Relaxed structures: Pt(001) on GeO2(100) (rutile structure)

The metal film is strained to fit the substrate, and the learned potential PET-MAD placed it. DFT then relaxed the substrate's upper half and the film's two nearest planes, with the rest of the film rigid.

The interface (24 Ge, 48 O and 40 Pt atoms), relaxed in r2SCAN+rVV10:
112
Lattice="0 8.6059 0 -8.7952 0 0 0 0 27.9841" pbc="T T F"
O -7.205 2.859 5.5
O -2.808 2.859 5.5
O -7.205 5.728 5.5
O -2.808 5.728 5.5
O -7.205 8.596 5.5
O -2.808 8.596 5.5
Ge -6.687 1.425 6.474
Ge -2.289 1.425 6.474
Ge -6.687 4.294 6.474
Ge -2.289 4.294 6.474
Ge -6.687 7.162 6.474
Ge -2.289 7.162 6.474
O -5.612 0 7.255
O -1.214 0 7.255
O -5.612 2.868 7.255
O -1.214 2.868 7.255
O -5.612 5.737 7.255
O -1.214 5.737 7.255
O -7.887 1.433 7.864
O -3.49 1.433 7.864
O -7.887 4.301 7.864
O -3.49 4.301 7.864
O -7.887 7.17 7.864
O -3.49 7.17 7.864
Ge -4.41 2.868 8.679
Ge -0.013 2.868 8.679
Ge -4.41 5.736 8.679
Ge -0.013 5.736 8.679
Ge -4.41 8.605 8.679
Ge -0.013 8.605 8.679
O -5.252 1.434 9.542
O -0.854 1.434 9.542
O -5.252 4.303 9.542
O -0.854 4.303 9.542
O -5.252 7.171 9.542
O -0.854 7.171 9.542
O -7.463 -0.001 10.062
O -3.074 0.001 10.062
O -7.461 2.868 10.061
O -3.075 2.867 10.06
O -7.463 5.736 10.062
O -3.073 5.738 10.058
Ge -6.603 1.434 10.908
Ge -2.202 1.435 10.896
Ge -6.599 4.3 10.907
Ge -2.205 4.305 10.893
Ge -6.606 7.17 10.905
Ge -2.198 7.173 10.895
O -1.285 0.006 11.699
O -5.671 2.865 11.725
O -1.288 2.872 11.694
O -5.677 5.738 11.724
O -1.282 5.739 11.693
O -5.676 8.6 11.72
O -7.799 1.438 12.35
O -7.801 4.305 12.345
O -3.403 4.299 12.35
O -3.409 7.166 12.343
O -3.411 1.431 12.361
O -7.798 7.176 12.357
Ge -0.091 0.014 13.113
Ge -4.464 2.861 13.12
Ge -0.086 2.883 13.085
Ge -4.456 5.718 13.095
Ge -0.084 5.754 13.095
Ge -4.452 8.597 13.082
O -0.719 1.462 14.015
O -0.701 4.321 14.023
O -0.739 7.182 14.008
O -5.078 1.402 14.072
O -5.062 4.295 14.074
O -5.032 7.165 14.08
Pt -5.648 1.265 16.311
Pt -4.689 7.26 16.331
Pt -8.211 0.338 16.423
Pt -2.927 2.109 16.422
Pt -6.52 3.83 16.409
Pt -3.776 4.676 16.401
Pt -1.194 5.548 16.449
Pt -7.362 6.382 16.422
Pt -2.084 8.14 16.416
Pt -0.303 2.933 16.467
Pt -3.847 0.362 18.331
Pt -4.711 2.944 18.339
Pt -5.579 5.534 18.346
Pt -6.443 8.114 18.342
Pt -1.187 1.221 18.375
Pt -7.312 2.073 18.359
Pt -2.077 3.814 18.381
Pt -8.217 4.662 18.381
Pt -2.969 6.398 18.359
Pt -0.31 7.25 18.37
Pt -8.221 0.361 20.32
Pt -5.582 1.221 20.32
Pt -2.944 2.082 20.32
Pt -0.305 2.942 20.32
Pt -6.462 3.803 20.32
Pt -3.823 4.664 20.32
Pt -1.185 5.524 20.32
Pt -7.341 6.385 20.32
Pt -4.703 7.245 20.32
Pt -2.064 8.106 20.32
Pt -3.823 0.361 22.283
Pt -1.184 1.221 22.283
Pt -7.341 2.082 22.283
Pt -4.703 2.942 22.283
Pt -2.064 3.803 22.283
Pt -8.221 4.664 22.283
Pt -5.582 5.524 22.283
Pt -2.944 6.385 22.283
Pt -0.305 7.245 22.283
Pt -6.462 8.106 22.283

The substrate's slab alone (24 Ge and 48 O atoms), relaxed in r2SCAN+rVV10:
72
Lattice="0 8.6059 0 -8.7952 0 0 0 0 27.9841" pbc="T T F"
O -7.205 2.859 5.5
O -2.808 2.859 5.5
O -7.205 5.728 5.5
O -2.808 5.728 5.5
O -7.205 8.596 5.5
O -2.808 8.596 5.5
Ge -6.687 1.425 6.474
Ge -2.289 1.425 6.474
Ge -6.687 4.294 6.474
Ge -2.289 4.294 6.474
Ge -6.687 7.162 6.474
Ge -2.289 7.162 6.474
O -5.612 0 7.255
O -1.214 0 7.255
O -5.612 2.868 7.255
O -1.214 2.868 7.255
O -5.612 5.737 7.255
O -1.214 5.737 7.255
O -7.887 1.433 7.864
O -3.49 1.433 7.864
O -7.887 4.301 7.864
O -3.49 4.301 7.864
O -7.887 7.17 7.864
O -3.49 7.17 7.864
Ge -4.41 2.868 8.679
Ge -0.013 2.868 8.679
Ge -4.41 5.736 8.679
Ge -0.013 5.736 8.679
Ge -4.41 8.605 8.679
Ge -0.013 8.605 8.679
O -5.252 1.434 9.542
O -0.854 1.434 9.542
O -5.252 4.303 9.542
O -0.854 4.303 9.542
O -5.252 7.171 9.542
O -0.854 7.171 9.542
O -7.46 -0.001 10.043
O -3.062 -0.001 10.043
O -7.46 2.868 10.043
O -3.062 2.868 10.043
O -7.46 5.736 10.043
O -3.062 5.736 10.043
Ge -6.608 1.434 10.892
Ge -2.21 1.433 10.892
Ge -6.608 4.302 10.892
Ge -2.21 4.302 10.892
Ge -6.608 7.171 10.892
Ge -2.21 7.171 10.892
O -5.686 -0.001 11.704
O -1.289 -0.001 11.704
O -5.686 2.868 11.704
O -1.289 2.868 11.704
O -5.686 5.736 11.704
O -1.289 5.736 11.704
O -7.808 1.433 12.316
O -3.41 1.433 12.316
O -7.808 4.302 12.316
O -3.41 4.302 12.316
O -7.808 7.17 12.316
O -3.41 7.17 12.316
Ge -4.489 2.867 13.089
Ge -0.091 2.867 13.089
Ge -4.489 5.736 13.089
Ge -0.091 5.736 13.089
Ge -4.489 8.605 13.089
Ge -0.091 8.605 13.089
O -5.018 1.433 14.057
O -0.62 1.433 14.057
O -5.018 4.302 14.057
O -0.62 4.302 14.057
O -5.018 7.17 14.057
O -0.62 7.17 14.057

The strained film alone (40 Pt atoms), relaxed in r2SCAN+rVV10:
40
Lattice="0 8.6059 0 -8.7952 0 0 0 0 27.9841" pbc="T T F"
Pt -8.226 0.37 16.376
Pt -5.588 1.231 16.376
Pt -2.949 2.091 16.376
Pt -0.311 2.952 16.376
Pt -6.467 3.812 16.376
Pt -3.829 4.673 16.376
Pt -1.19 5.534 16.376
Pt -7.347 6.394 16.376
Pt -4.708 7.255 16.376
Pt -2.07 8.115 16.376
Pt -3.828 0.372 18.315
Pt -1.19 1.233 18.315
Pt -7.346 2.093 18.315
Pt -4.708 2.954 18.315
Pt -2.069 3.815 18.315
Pt -8.226 4.675 18.315
Pt -5.587 5.536 18.315
Pt -2.949 6.396 18.315
Pt -0.31 7.257 18.315
Pt -6.467 8.117 18.315
Pt -8.224 0.375 20.277
Pt -5.586 1.236 20.277
Pt -2.947 2.097 20.277
Pt -0.308 2.957 20.277
Pt -6.465 3.818 20.277
Pt -3.827 4.678 20.277
Pt -1.188 5.539 20.277
Pt -7.345 6.399 20.277
Pt -4.706 7.26 20.277
Pt -2.068 8.121 20.277
Pt -3.827 0.375 22.24
Pt -1.188 1.236 22.24
Pt -7.345 2.097 22.24
Pt -4.706 2.957 22.24
Pt -2.068 3.818 22.24
Pt -8.224 4.678 22.24
Pt -5.586 5.539 22.24
Pt -2.947 6.399 22.24
Pt -0.308 7.26 22.24
Pt -6.465 8.121 22.24
